Relaxed surfaces of TiTa2 (I4/mmm)

Miller indices refer to the conventional cell with roughly a = 3.3 Å, c = 9.9 Å. A slab's termination, or an adsorbate's site, needn't be the most stable one. Unless it was free, the lattice is the bulk crystal's, which may come from another functional.

A (103) slab (20 Ta and 10 Ti atoms), relaxed in r2SCAN:
30
Lattice="6.6539 0 0 1.7005 6.9511 0 0 0 24.2065" pbc="T T F"
Ti 1.637 2.127 7.563
Ti 4.964 2.127 7.563
Ta 3.309 4.552 7.621
Ta 6.636 4.552 7.621
Ta 1.657 6.724 7.614
Ta 4.984 6.724 7.614
Ta 3.295 2.091 9.762
Ta 6.622 2.091 9.762
Ta 1.646 4.42 9.78
Ta 4.973 4.42 9.78
Ti 3.322 6.724 9.81
Ti 6.649 6.724 9.81
Ta 1.625 1.997 12.023
Ta 4.952 1.997 12.023
Ti 3.302 4.349 12.103
Ti 6.629 4.349 12.103
Ta 1.653 6.701 12.183
Ta 4.98 6.701 12.183
Ti 3.283 1.974 14.397
Ti 6.61 1.974 14.397
Ta 1.632 4.277 14.426
Ta 4.959 4.277 14.426
Ta 3.309 6.607 14.445
Ta 6.636 6.607 14.445
Ta 1.621 1.974 16.593
Ta 4.948 1.974 16.593
Ta 3.295 4.146 16.585
Ta 6.622 4.146 16.585
Ti 1.64 6.571 16.644
Ti 4.967 6.571 16.644

A (110) slab (12 Ta and 6 Ti atoms), relaxed in r2SCAN:
18
Lattice="4.6875 0 0 -2.3438 4.839 0 0 0 26.706" pbc="T T F"
Ti 0 0 7.525
Ta 2.344 1.652 7.59
Ta 0 3.187 7.59
Ti 2.344 0 9.769
Ta 0 1.626 9.814
Ta 2.344 3.213 9.814
Ti 0 0 12.18
Ta 2.344 1.65 12.188
Ta 0 3.189 12.188
Ti 2.344 0 14.526
Ta 0 1.65 14.518
Ta 2.344 3.189 14.518
Ti 0 0 16.937
Ta 2.344 1.626 16.892
Ta 0 3.213 16.892
Ta 0 1.652 19.116
Ta 2.344 3.187 19.116
Ti 2.344 0 19.181

A (001) slab (12 Ta and 6 Ti atoms), relaxed in r2SCAN with the first 6 atoms held:
18
Lattice="4.7224 0 0 0 4.6875 0 0 0 27.7742" pbc="T T F"
Ta 2.361 0 12.289
Ta 0 2.344 12.289
Ta 0 0 13.842
Ta 2.361 2.344 13.842
Ti 2.361 0 15.485
Ti 0 2.344 15.485
Ta 0 0 7.62
Ta 2.361 2.344 7.62
Ta 2.361 0 8.987
Ta 0 2.344 8.987
Ti 0 0 10.609
Ti 2.361 2.344 10.609
Ta 0 0 17.147
Ta 2.361 2.344 17.147
Ta 2.361 0 18.73
Ta 0 2.344 18.73
Ti 0 0 20.208
Ti 2.361 2.344 20.208

A (100) slab (28 Ta and 14 Ti atoms), relaxed in r2SCAN:
42
Lattice="6.6539 0 0 0 9.6779 0 0 0 24.8805" pbc="T T F"
Ti 0.037 0 7.569
Ti 3.363 0 7.569
Ta 0.037 3.292 7.682
Ta 3.364 3.292 7.682
Ta 0.037 6.386 7.682
Ta 3.364 6.386 7.682
Ta 1.7 1.634 9.057
Ta 5.027 1.634 9.057
Ta 1.7 8.043 9.057
Ta 5.027 8.043 9.057
Ti 1.7 4.839 9.219
Ti 5.027 4.839 9.219
Ti 0.037 0 10.696
Ti 3.364 0 10.696
Ta 0.037 3.158 10.765
Ta 3.364 3.158 10.765
Ta 0.037 6.52 10.765
Ta 3.364 6.52 10.765
Ta 1.7 1.617 12.44
Ta 5.027 1.617 12.44
Ti 1.7 4.839 12.44
Ti 5.027 4.839 12.44
Ta 1.7 8.061 12.44
Ta 5.027 8.061 12.44
Ta 0.037 3.158 14.116
Ta 3.364 3.158 14.116
Ta 0.037 6.52 14.116
Ta 3.364 6.52 14.116
Ti 0.037 0 14.184
Ti 3.364 0 14.184
Ti 1.701 4.839 15.661
Ti 5.028 4.839 15.661
Ta 1.701 1.634 15.823
Ta 5.028 1.634 15.823
Ta 1.701 8.043 15.823
Ta 5.028 8.043 15.823
Ta 0.037 3.292 17.199
Ta 3.364 3.292 17.199
Ta 0.037 6.386 17.199
Ta 3.364 6.386 17.199
Ti 0.037 0 17.312
Ti 3.364 0 17.312

A (307) slab (48 Ta and 24 Ti atoms), relaxed in r2SCAN:
72
Lattice="6.6539 0 0 1.7498 18.6098 0 0 0 24.9551" pbc="T T F"
Ta 3.27 2.806 7.727
Ta 6.597 2.806 7.727
Ti 1.607 0.552 7.809
Ti 4.934 0.552 7.809
Ta 1.686 16.839 8.166
Ta 5.013 16.839 8.166
Ta 3.336 14.712 8.494
Ta 6.663 14.712 8.494
Ti 1.662 12.37 8.771
Ti 4.989 12.37 8.771
Ta 3.308 10.089 9.053
Ta 6.635 10.089 9.053
Ta 1.628 7.918 9.208
Ta 4.955 7.918 9.208
Ti 3.277 5.529 9.361
Ti 6.604 5.529 9.361
Ta 1.613 3.163 9.729
Ta 4.94 3.163 9.729
Ta 3.271 0.851 9.985
Ta 6.598 0.851 9.985
Ti 3.347 17.167 10.34
Ti 6.674 17.167 10.34
Ta 1.675 14.87 10.662
Ta 5.002 14.87 10.662
Ta 3.324 12.587 10.984
Ta 6.651 12.587 10.984
Ti 1.646 10.288 11.245
Ti 4.973 10.288 11.245
Ta 3.293 7.987 11.371
Ta 6.62 7.987 11.371
Ta 1.618 5.722 11.647
Ta 4.945 5.722 11.647
Ti 3.271 3.424 11.993
Ti 6.598 3.424 11.993
Ta 1.599 1.036 12.282
Ta 4.926 1.036 12.282
Ta 1.678 17.449 12.673
Ta 5.005 17.449 12.673
Ti 3.334 15.062 12.962
Ti 6.661 15.062 12.962
Ta 1.66 12.763 13.308
Ta 4.987 12.763 13.308
Ta 3.312 10.498 13.584
Ta 6.639 10.498 13.584
Ti 1.632 8.198 13.71
Ti 4.959 8.198 13.71
Ta 3.28 5.898 13.971
Ta 6.607 5.898 13.971
Ta 1.603 3.615 14.293
Ta 4.93 3.615 14.293
Ti 3.257 1.318 14.615
Ti 6.584 1.318 14.615
Ta 3.333 17.634 14.97
Ta 6.66 17.634 14.97
Ta 1.664 15.322 15.226
Ta 4.991 15.322 15.226
Ti 3.327 12.957 15.595
Ti 6.654 12.957 15.595
Ta 1.649 10.567 15.747
Ta 4.976 10.567 15.747
Ta 3.297 8.396 15.902
Ta 6.624 8.396 15.902
Ti 1.615 6.116 16.184
Ti 4.942 6.116 16.184
Ta 3.268 3.773 16.461
Ta 6.595 3.773 16.461
Ta 1.592 1.647 16.789
Ta 4.919 1.647 16.789
Ti 4.997 17.933 17.146
Ti 8.324 17.933 17.146
Ta 3.334 15.68 17.228
Ta 6.661 15.68 17.228

A (104) slab (44 Ta and 22 Ti atoms), relaxed in r2SCAN with the first 24 atoms held:
66
Lattice="6.6539 0 0 0.0987 16.4545 0 0 0 25.3119" pbc="T T F"
Ti 1.676 9.884 11.013
Ti 5.003 9.884 11.013
Ta 3.352 12.195 11.363
Ta 6.679 12.195 11.363
Ta 1.7 14.454 11.641
Ta 5.027 14.454 11.641
Ti 3.278 0.311 11.992
Ti 6.605 0.311 11.992
Ta 1.626 2.623 12.342
Ta 4.953 2.623 12.342
Ta 3.302 4.882 12.62
Ta 6.629 4.882 12.62
Ti 1.651 7.193 12.97
Ti 4.978 7.193 12.97
Ta 3.327 9.505 13.32
Ta 6.654 9.505 13.32
Ta 1.676 11.764 13.598
Ta 5.003 11.764 13.598
Ti 3.352 14.075 13.948
Ti 6.679 14.075 13.948
Ta 1.7 16.387 14.299
Ta 5.027 16.387 14.299
Ta 3.278 2.191 14.577
Ta 6.605 2.191 14.577
Ta 3.298 1.242 7.694
Ta 6.625 1.242 7.694
Ta 1.628 3.363 7.866
Ta 4.955 3.363 7.866
Ti 3.316 5.696 8.191
Ti 6.643 5.696 8.191
Ta 1.663 8.037 8.558
Ta 4.99 8.037 8.558
Ta 3.345 10.177 8.847
Ta 6.672 10.177 8.847
Ti 1.699 12.509 9.157
Ti 5.026 12.509 9.157
Ta 3.374 14.886 9.483
Ta 6.701 14.886 9.483
Ta 1.628 0.708 9.712
Ta 4.955 0.708 9.712
Ti 3.297 2.994 10.03
Ti 6.624 2.994 10.03
Ta 1.645 5.285 10.37
Ta 4.972 5.285 10.37
Ta 3.326 7.599 10.687
Ta 6.653 7.599 10.687
Ti 1.629 4.469 14.934
Ti 4.956 4.469 14.934
Ta 3.304 6.774 15.234
Ta 6.63 6.774 15.234
Ta 1.654 9.084 15.554
Ta 4.981 9.084 15.554
Ti 3.334 11.417 15.881
Ti 6.66 11.417 15.881
Ta 1.683 13.775 16.122
Ta 5.01 13.775 16.122
Ta 3.361 15.928 16.42
Ta 6.688 15.928 16.42
Ti 1.61 1.881 16.769
Ti 4.936 1.881 16.769
Ta 3.292 4.203 17.095
Ta 6.619 4.203 17.095
Ta 1.639 6.386 17.365
Ta 4.966 6.386 17.365
Ti 3.311 8.632 17.64
Ti 6.638 8.632 17.64

A (316) slab (48 Ta and 24 Ti atoms, net moment 1.7 μB), relaxed in r2SCAN:
72
Lattice="8.5355 0 0 -1.6252 14.2197 0 0 0 25.5232" pbc="T T F"
Ti 3.828 1.886 7.65
Ta 6.66 1.972 7.775
Ta 0.919 2.067 7.787
Ti 1.032 6.554 8.446
Ta 3.922 6.297 8.544
Ti 0.32 13.701 8.458
Ta 3.187 13.661 8.535
Ta 5.945 13.769 8.53
Ta 6.665 6.617 8.578
Ta 2.195 4.017 9.18
Ti 7.838 4.013 9.213
Ta 5.014 3.899 9.259
Ta 1.241 11.085 9.338
Ti 6.881 11.129 9.263
Ta 3.96 11.169 9.308
Ta -0.62 8.529 10.056
Ta 2.174 8.486 10.081
Ti 5.014 8.481 10.089
Ta 0.085 1.413 10.225
Ta 2.912 1.408 10.158
Ti 5.766 1.365 10.254
Ti 3.034 5.931 11.011
Ta 5.88 5.94 11.012
Ta 0.169 5.984 10.961
Ta -0.629 13.039 11.005
Ta 5.059 13.029 11.007
Ti 2.221 13.051 11.058
Ti 0.29 10.487 11.843
Ta 3.133 10.471 11.789
Ta 3.973 3.328 11.881
Ti 1.131 3.44 11.907
Ta 6.795 3.418 11.941
Ta 5.976 10.501 11.86
Ta 1.262 7.918 12.663
Ti 6.946 7.99 12.718
Ta 2.015 0.804 12.762
Ti 7.687 0.793 12.805
Ta 4.083 7.978 12.761
Ta 4.836 0.865 12.86
Ti 4.967 5.343 13.616
Ta 7.838 5.364 13.582
Ta 2.124 5.454 13.642
Ta 1.339 12.532 13.735
Ti 4.182 12.515 13.68
Ta 7.032 12.501 13.663
Ta 0.218 2.843 14.511
Ti 3.064 2.852 14.512
Ta -0.586 9.974 14.516
Ti 2.252 9.951 14.466
Ta 5.101 9.964 14.519
Ta 5.929 2.799 14.563
Ti 0.332 7.417 15.27
Ta 6.013 7.37 15.298
Ti 1.083 0.302 15.434
Ta 3.923 0.296 15.443
Ta 3.185 7.375 15.365
Ta 6.718 0.254 15.468
Ta 0.513 11.834 16.215
Ta 3.232 11.918 16.185
Ta 3.903 4.766 16.343
Ti 6.795 4.77 16.31
Ta 1.083 4.884 16.264
Ti 6.127 11.873 16.26
Ta 7.968 2.166 16.946
Ta 2.175 2.486 16.98
Ta 7.063 9.234 16.993
Ta 1.285 9.341 16.989
Ti 5.065 2.229 17.078
Ti 4.152 9.301 17.065
Ta 5.178 6.716 17.736
Ta -0.562 6.811 17.749
Ti 2.269 6.896 17.873

A (323) slab (48 Ta and 24 Ti atoms), relaxed in r2SCAN:
72
Lattice="8.5355 0 0 2.2362 14.1016 0 0 0 25.5958" pbc="T T F"
Ti 6.966 11.48 7.654
Ta 9.883 11.508 7.731
Ta 4.096 11.791 7.794
Ti 2.037 1.985 8.407
Ti 3.087 9.215 8.476
Ta 5.942 9.153 8.53
Ta 8.759 9.199 8.487
Ta 4.919 1.865 8.555
Ta 7.727 2.25 8.61
Ti 7.822 6.654 9.24
Ta 5.901 13.608 9.174
Ti 8.808 13.658 9.242
Ta 2.141 6.64 9.325
Ta 4.939 6.7 9.306
Ta 3.068 13.707 9.319
Ta 0.956 4.098 10.023
Ti 3.831 4.079 10.027
Ta 6.637 4.125 10.165
Ti 5.035 11.128 10.21
Ta 7.88 11.144 10.216
Ta 2.19 11.155 10.228
Ta 2.891 1.579 10.949
Ta 5.708 1.575 11.027
Ti 8.571 1.611 11.047
Ta 6.851 8.643 11.04
Ti 9.707 8.607 11.023
Ta 4.014 8.602 11.07
Ta 8.687 6.081 11.83
Ta 2.943 6.135 11.866
Ti 5.802 6.141 11.86
Ta 4.081 13.231 11.95
Ti 6.919 13.155 11.945
Ta 9.793 13.163 11.973
Ti 1.879 3.628 12.72
Ta 4.757 3.619 12.744
Ta 7.58 3.682 12.764
Ta 5.935 10.618 12.833
Ti 3.101 10.671 12.876
Ta 8.758 10.681 12.851
Ta 0.898 1.069 13.646
Ta 3.722 1.136 13.622
Ti 6.595 1.144 13.651
Ta 2.037 8.164 13.729
Ti 7.714 8.158 13.735
Ta 4.829 8.218 13.765
Ta 0.966 5.698 14.526
Ti 4.943 12.688 14.549
Ti 3.808 5.692 14.572
Ta 6.664 5.657 14.556
Ta 2.088 12.721 14.647
Ta 7.807 12.724 14.568
Ta 2.789 3.144 15.367
Ta 5.634 3.155 15.381
Ti 8.479 3.173 15.386
Ta 6.878 10.174 15.432
Ta 4.023 10.202 15.573
Ti 9.684 10.22 15.569
Ta 1.911 0.592 16.276
Ta 8.577 7.6 16.29
Ta 2.839 7.659 16.27
Ti 4.707 0.641 16.353
Ta 7.613 0.691 16.422
Ti 5.693 7.648 16.356
Ta 5.787 12.048 16.987
Ta 8.596 12.431 17.039
Ti 1.893 5.083 17.12
Ta 4.757 5.101 17.109
Ta 7.572 5.148 17.066
Ti 2.943 12.316 17.189
Ta 0.884 2.508 17.802
Ta 3.632 2.791 17.863
Ti 6.549 2.82 17.942

A (213) slab (32 Ta and 16 Ti atoms), relaxed in r2SCAN:
48
Lattice="8.5355 0 0 3.0488 9.2661 0 0 0 24.4055" pbc="T T F"
Ti 8.648 2.329 7.566
Ti 5.905 6.962 7.566
Ta 3.001 2.288 7.699
Ta 5.773 2.686 7.711
Ta 8.793 6.921 7.699
Ta 3.029 7.319 7.711
Ta 1.771 0.087 8.762
Ti 4.658 0.151 8.757
Ta 7.563 4.721 8.762
Ti 1.914 4.784 8.757
Ta 7.459 0.194 8.914
Ta 4.716 4.827 8.914
Ta 0.988 2.466 10.124
Ta 6.781 7.099 10.124
Ta 3.808 2.469 10.189
Ti 6.658 2.49 10.206
Ti 3.915 7.123 10.206
Ta 9.6 7.102 10.189
Ti 2.751 0.163 11.531
Ta 8.448 0.236 11.536
Ti 8.543 4.796 11.531
Ta 5.705 4.869 11.536
Ta 5.626 0.157 11.557
Ta 2.883 4.79 11.557
Ta 1.791 2.551 12.848
Ta 7.584 7.184 12.848
Ti 4.666 2.544 12.874
Ta 7.505 2.472 12.87
Ta 4.762 7.105 12.87
Ti 10.459 7.177 12.874
Ti 0.759 0.217 14.199
Ta 3.609 0.238 14.217
Ti 6.552 4.85 14.199
Ta 9.401 4.871 14.217
Ta 6.429 0.241 14.281
Ta 3.686 4.874 14.281
Ta 8.493 2.514 15.491
Ta 5.75 7.147 15.491
Ti 2.76 2.557 15.648
Ta 5.646 2.62 15.644
Ti 8.552 7.19 15.648
Ta 2.903 7.253 15.644
Ta 1.645 0.021 16.695
Ta 4.417 0.419 16.706
Ta 7.437 4.654 16.695
Ta 1.673 5.052 16.706
Ti 7.305 0.379 16.84
Ti 4.561 5.012 16.84

A (101) slab (16 Ta and 8 Ti atoms), relaxed in r2SCAN:
24
Lattice="5.3767 0 0 2.0433 6.3324 0 0 0 26.4165" pbc="T T F"
Ta 5.86 1.673 7.751
Ta 6.882 4.84 7.751
Ti 3.34 0.737 8.474
Ti 4.362 3.903 8.474
Ta 1.852 2.973 9.563
Ta 2.874 6.139 9.563
Ta 4.765 2.024 10.526
Ta 5.787 5.191 10.526
Ti 2.303 1.081 11.643
Ti 3.325 4.247 11.643
Ta 5.176 0.144 12.716
Ta 6.197 3.31 12.716
Ta 3.803 2.346 13.701
Ta 4.824 5.512 13.701
Ti 1.299 1.408 14.773
Ti 2.32 4.575 14.773
Ta 4.213 0.465 15.891
Ta 5.235 3.631 15.891
Ta 2.771 2.682 16.853
Ta 3.793 5.849 16.853
Ti 5.638 1.752 17.943
Ti 6.66 4.918 17.943
Ta 3.118 0.816 18.666
Ta 4.14 3.982 18.666

A (316) slab (24 Ta and 12 Ti atoms), relaxed in r2SCAN:
36
Lattice="7.1561 0 0 0.9692 8.4803 0 0 0 24.6407" pbc="T T F"
Ti 5.716 4.024 7.608
Ta 5.185 1.133 7.761
Ta 5.915 6.849 7.753
Ti 0.75 1.838 8.37
Ta 1.294 7.459 8.449
Ta 1.137 4.718 8.478
Ta 3.453 2.609 9.221
Ta 3.805 5.357 9.209
Ti 4.07 8.207 9.263
Ta 6.125 3.059 10.1
Ta 5.776 0.234 10.187
Ti 6.448 5.894 10.205
Ta 1.942 6.512 10.927
Ta 1.266 0.854 10.995
Ti 1.612 3.684 10.994
Ta 4.28 4.347 11.822
Ti 3.88 1.527 11.883
Ta 4.509 7.153 11.933
Ta 6.6 2.112 12.709
Ta 6.829 4.918 12.82
Ti 7.23 7.738 12.758
Ti 2.341 5.581 13.647
Ta 2.687 8.411 13.646
Ta 2.011 2.753 13.714
Ti 4.661 3.371 14.437
Ta 4.364 0.551 14.454
Ta 4.984 6.206 14.542
Ti 7.04 1.058 15.378
Ta 7.304 3.908 15.433
Ta 7.656 6.656 15.42
Ta 2.659 1.806 16.192
Ta 2.816 4.547 16.163
Ti 3.202 7.427 16.271
Ta 5.193 2.415 16.888
Ta 5.923 8.13 16.88
Ti 5.392 5.24 17.034

A (323) slab (48 Ta and 24 Ti atoms), relaxed in r2SCAN:
72
Lattice="8.5355 0 0 2.2362 14.1016 0 0 0 24.7058" pbc="T T F"
Ti 3.937 3.98 7.601
Ti 5.055 11.031 7.601
Ta 6.83 3.977 7.711
Ta 7.948 11.028 7.711
Ta 1.092 4.299 7.775
Ta 2.21 11.349 7.775
Ta 2.892 1.624 8.435
Ta 5.701 1.64 8.394
Ti 8.597 1.697 8.395
Ta 4.01 8.675 8.435
Ta 6.819 8.691 8.394
Ti 9.715 8.748 8.395
Ta 2.905 6.147 9.169
Ti 5.787 6.091 9.233
Ti 6.905 13.142 9.233
Ta 4.023 13.198 9.169
Ta 8.598 6.18 9.326
Ta 9.716 13.231 9.326
Ti 1.994 3.621 10.169
Ta 4.82 3.592 10.155
Ta 7.666 3.625 10.191
Ta 5.938 10.643 10.155
Ti 3.112 10.671 10.169
Ta 8.784 10.676 10.191
Ta 0.977 1.079 10.992
Ta 3.767 1.123 10.974
Ti 6.629 1.11 11.001
Ta 2.095 8.13 10.992
Ta 4.885 8.174 10.974
Ti 7.748 8.161 11.001
Ta 1.003 5.722 11.939
Ti 3.838 5.658 11.858
Ta 6.712 5.656 11.907
Ti 4.956 12.708 11.858
Ta 7.83 12.707 11.907
Ta 2.121 12.773 11.939
Ta 2.858 3.108 12.767
Ta 5.685 3.174 12.799
Ti 8.559 3.172 12.848
Ta 3.976 10.159 12.767
Ta 6.803 10.225 12.799
Ti 9.677 10.223 12.848
Ta 1.766 0.7 13.714
Ti 4.649 0.669 13.705
Ta 7.512 0.656 13.732
Ti 5.767 7.719 13.705
Ta 8.63 7.707 13.732
Ta 2.884 7.751 13.714
Ti 1.867 5.209 14.537
Ta 4.731 5.205 14.515
Ti 2.986 12.26 14.537
Ta 5.849 12.256 14.515
Ta 7.577 5.238 14.551
Ta 8.695 12.289 14.551
Ta 3.799 2.65 15.38
Ta 4.917 9.701 15.38
Ta 0.956 2.683 15.536
Ti 6.61 2.739 15.473
Ta 2.075 9.734 15.536
Ti 7.728 9.79 15.473
Ti 2.682 0.082 16.311
Ta 5.578 0.139 16.311
Ta 8.387 0.155 16.271
Ti 3.8 7.133 16.311
Ta 6.696 7.19 16.311
Ta 9.505 7.206 16.271
Ta 2.77 4.531 16.931
Ta 3.888 11.582 16.931
Ta 5.567 4.853 16.995
Ta 6.685 11.904 16.995
Ti 8.46 4.85 17.105
Ti 9.578 11.901 17.105

A (219) slab (48 Ta and 24 Ti atoms), relaxed in r2SCAN:
72
Lattice="9.7548 0 0 -1.9046 12.587 0 0 0 24.5448" pbc="T T F"
Ti 4.644 3.265 7.609
Ti -1.185 9.559 7.609
Ta 6.582 1.211 7.76
Ta 2.486 5.369 7.841
Ta 0.752 7.504 7.76
Ta 6.411 11.663 7.841
Ti 1.151 0.106 8.367
Ta 8.985 2.215 8.446
Ta 7.094 4.251 8.445
Ti 5.076 6.4 8.367
Ta 3.155 8.508 8.446
Ta 1.264 10.544 8.445
Ta 3.784 1.171 9.23
Ta -0.156 5.319 9.195
Ta 7.709 7.464 9.23
Ta 3.769 11.613 9.195
Ti 1.759 3.236 9.282
Ti 5.684 9.53 9.282
Ta 4.238 4.367 10.018
Ta -1.591 10.661 10.018
Ti 8.125 0.2 10.21
Ta 6.211 2.254 10.158
Ti 2.295 6.493 10.21
Ta 0.381 8.548 10.158
Ta 6.772 5.471 10.855
Ta 0.943 11.765 10.855
Ta 0.876 1.225 10.951
Ti 8.699 3.346 10.993
Ta 4.801 7.518 10.951
Ti 2.869 9.64 10.993
Ti 5.327 0.135 11.833
Ta 3.372 2.274 11.765
Ti -0.503 6.429 11.833
Ta 7.297 8.568 11.765
Ta 1.471 4.36 11.933
Ta 5.396 10.654 11.933
Ta 3.94 5.436 12.612
Ta 7.865 11.73 12.612
Ti 5.913 3.368 12.712
Ti 0.084 9.661 12.712
Ta 7.869 1.228 12.78
Ta 2.039 7.522 12.78
Ti 2.542 0.156 13.551
Ta 0.61 2.278 13.593
Ti 6.467 6.45 13.551
Ta 4.535 8.571 13.593
Ta 8.393 4.325 13.69
Ta 2.564 10.619 13.69
Ti 3.116 3.303 14.335
Ti 7.041 9.596 14.335
Ta 5.029 1.248 14.387
Ta -0.8 7.542 14.387
Ta 1.173 5.429 14.527
Ta 5.098 11.722 14.527
Ti 9.481 0.266 15.263
Ta 7.456 2.332 15.315
Ta 5.567 4.477 15.349
Ti 3.652 6.56 15.263
Ta 1.627 8.625 15.315
Ta -0.263 10.77 15.349
Ta 2.256 1.288 16.099
Ta 8.072 5.546 16.1
Ta 6.181 7.582 16.099
Ta 2.242 11.839 16.1
Ti 0.335 3.397 16.178
Ti 4.26 9.69 16.178
Ta 2.925 4.427 16.703
Ta 6.85 10.72 16.703
Ta 4.659 2.292 16.785
Ta -1.171 8.586 16.785
Ti 6.596 0.237 16.936
Ti 0.767 6.531 16.936

A (102) slab (32 Ta and 16 Ti atoms), relaxed in r2SCAN:
48
Lattice="6.6539 0 0 0.0493 11.7445 0 0 0 25.3752" pbc="T T F"
Ta 3.268 3.366 7.791
Ta 6.595 3.366 7.791
Ti 1.605 1.128 8.007
Ti 4.932 1.128 8.007
Ta 3.308 10.571 8.465
Ta 6.634 10.571 8.465
Ta 1.624 8.461 8.886
Ta 4.951 8.461 8.886
Ti 3.274 6.148 9.259
Ti 6.601 6.148 9.259
Ta 1.611 3.837 9.774
Ta 4.938 3.837 9.774
Ta 3.271 1.556 10.16
Ta 6.598 1.556 10.16
Ti 1.644 11.03 10.615
Ti 4.971 11.03 10.615
Ta 3.294 8.751 11.053
Ta 6.621 8.751 11.053
Ta 1.618 6.52 11.522
Ta 4.945 6.52 11.522
Ti 3.273 4.253 12.03
Ti 6.6 4.253 12.03
Ta 1.6 1.886 12.449
Ta 4.927 1.886 12.449
Ta 3.304 11.455 12.927
Ta 6.631 11.455 12.927
Ti 1.631 9.087 13.345
Ti 4.958 9.087 13.345
Ta 3.286 6.821 13.854
Ta 6.613 6.821 13.854
Ta 1.61 4.59 14.322
Ta 4.937 4.59 14.322
Ti 3.26 2.31 14.76
Ti 6.587 2.31 14.76
Ta 1.584 0.041 15.215
Ta 4.911 0.041 15.215
Ta 3.293 9.503 15.601
Ta 6.62 9.503 15.601
Ti 1.63 7.192 16.117
Ti 4.957 7.192 16.117
Ta 3.28 4.88 16.489
Ta 6.607 4.88 16.489
Ta 1.597 2.769 16.91
Ta 4.924 2.769 16.91
Ti 3.25 0.468 17.368
Ti 6.577 0.468 17.368
Ta 1.636 9.975 17.584
Ta 4.963 9.975 17.584

A (217) slab (44 Ta and 22 Ti atoms), relaxed in r2SCAN:
66
Lattice="7.1561 0 0 1.4894 14.7594 0 0 0 25.6743" pbc="T T F"
Ta 2.951 5.757 7.804
Ta 3.696 13.136 7.804
Ti 7.331 6.646 7.897
Ti 8.076 14.026 7.897
Ta 3.88 0.473 8.374
Ta 4.625 7.853 8.374
Ta 1.219 1.273 8.538
Ta 1.963 8.653 8.538
Ti 5.716 2.528 8.747
Ti 6.461 9.907 8.747
Ta 3.019 3.326 9.205
Ta 3.764 10.706 9.205
Ta 0.524 4.477 9.508
Ta 1.269 11.857 9.508
Ti 4.964 5.415 9.736
Ti 5.709 12.795 9.736
Ta 2.301 6.491 10.21
Ta 3.046 13.871 10.21
Ta 6.004 0.16 10.385
Ta 6.749 7.539 10.385
Ti 3.337 1.177 10.942
Ti 4.081 8.557 10.942
Ta 0.703 2.222 11.08
Ta 1.448 9.602 11.08
Ta 5.255 3.213 11.478
Ta 6 10.593 11.478
Ti 2.595 4.199 11.879
Ti 3.339 11.579 11.879
Ta 7.072 5.269 12.084
Ta 7.816 12.649 12.084
Ta 4.507 6.262 12.565
Ta 5.251 13.642 12.565
Ti 1.847 7.302 12.837
Ti 2.591 14.682 12.837
Ta 5.598 0.962 13.109
Ta 6.343 8.341 13.109
Ta 3.033 1.955 13.591
Ta 3.778 9.335 13.591
Ti 0.354 3.025 13.796
Ti 1.099 10.404 13.796
Ta 4.85 4.011 14.196
Ta 5.594 11.391 14.196
Ta 2.246 5.002 14.594
Ta 2.991 12.381 14.594
Ti 6.768 6.047 14.732
Ti 7.513 13.427 14.732
Ta 4.101 7.064 15.289
Ta 4.845 14.444 15.289
Ta 0.647 0.733 15.464
Ta 1.392 8.113 15.464
Ti 5.14 1.809 15.939
Ti 5.885 9.189 15.939
Ta 2.425 2.747 16.166
Ta 3.169 10.126 16.166
Ta 7.086 3.898 16.47
Ta 7.831 11.278 16.47
Ti 4.389 4.696 16.927
Ti 5.134 12.076 16.927
Ta 1.73 5.951 17.136
Ta 2.475 13.331 17.136
Ta 6.225 6.751 17.301
Ta 6.97 14.131 17.301
Ti 2.774 0.578 17.777
Ti 3.518 7.958 17.777
Ta 7.154 1.468 17.87
Ta 7.898 8.847 17.87

A (215) slab (36 Ta and 18 Ti atoms), relaxed in r2SCAN:
54
Lattice="7.1561 0 0 -0.566 12.6659 0 0 0 25.5363" pbc="T T F"
Ti 0.049 0.019 7.675
Ta 6.212 9.856 8.134
Ta 2.9 3.559 8.205
Ta 2.766 0.728 8.448
Ta 5.904 7.06 8.508
Ti 5.749 4.13 8.626
Ti 1.749 10.58 8.626
Ta 1.325 7.801 9.074
Ta 5.281 1.485 9.182
Ta 4.418 11.453 9.437
Ta 1.05 5.095 9.547
Ti 0.826 2.231 9.771
Ti 4.083 8.628 9.811
Ta 3.805 5.726 10.027
Ta -0.044 12.066 10.191
Ta -0.409 9.265 10.642
Ta 3.456 2.935 10.652
Ti 3.151 0.138 11.092
Ti 6.406 6.521 11.087
Ta 6.134 3.67 11.393
Ta 2.248 9.999 11.386
Ta 1.964 7.201 11.659
Ta 5.836 0.886 11.783
Ti 1.599 4.406 12.226
Ti 4.881 10.754 12.215
Ta 4.473 7.939 12.603
Ta 1.224 1.591 12.662
Ta 4.264 5.16 12.874
Ta 0.448 11.477 12.935
Ti 3.889 2.345 13.311
Ti 0.04 8.663 13.322
Ta 6.808 5.865 13.754
Ta 2.957 12.217 13.877
Ta 6.511 3.08 14.144
Ta 2.673 9.419 14.151
Ti 2.337 6.613 14.444
Ti 6.238 0.23 14.451
Ta 2.033 3.816 14.885
Ta 5.33 10.152 14.895
Ta 4.965 7.35 15.346
Ta 1.683 1.025 15.511
Ti 0.838 10.789 15.727
Ti 4.663 4.519 15.766
Ta 4.438 1.655 15.99
Ta 0.503 7.963 16.101
Ta 0.209 5.265 16.356
Ta 3.595 11.615 16.463
Ti 6.896 2.62 16.911
Ti 3.172 8.837 16.912
Ta 6.172 12.356 17.029
Ta 2.724 6.024 17.088
Ta 2.589 3.193 17.332
Ta 5.866 9.561 17.403
Ti 5.44 6.732 17.862
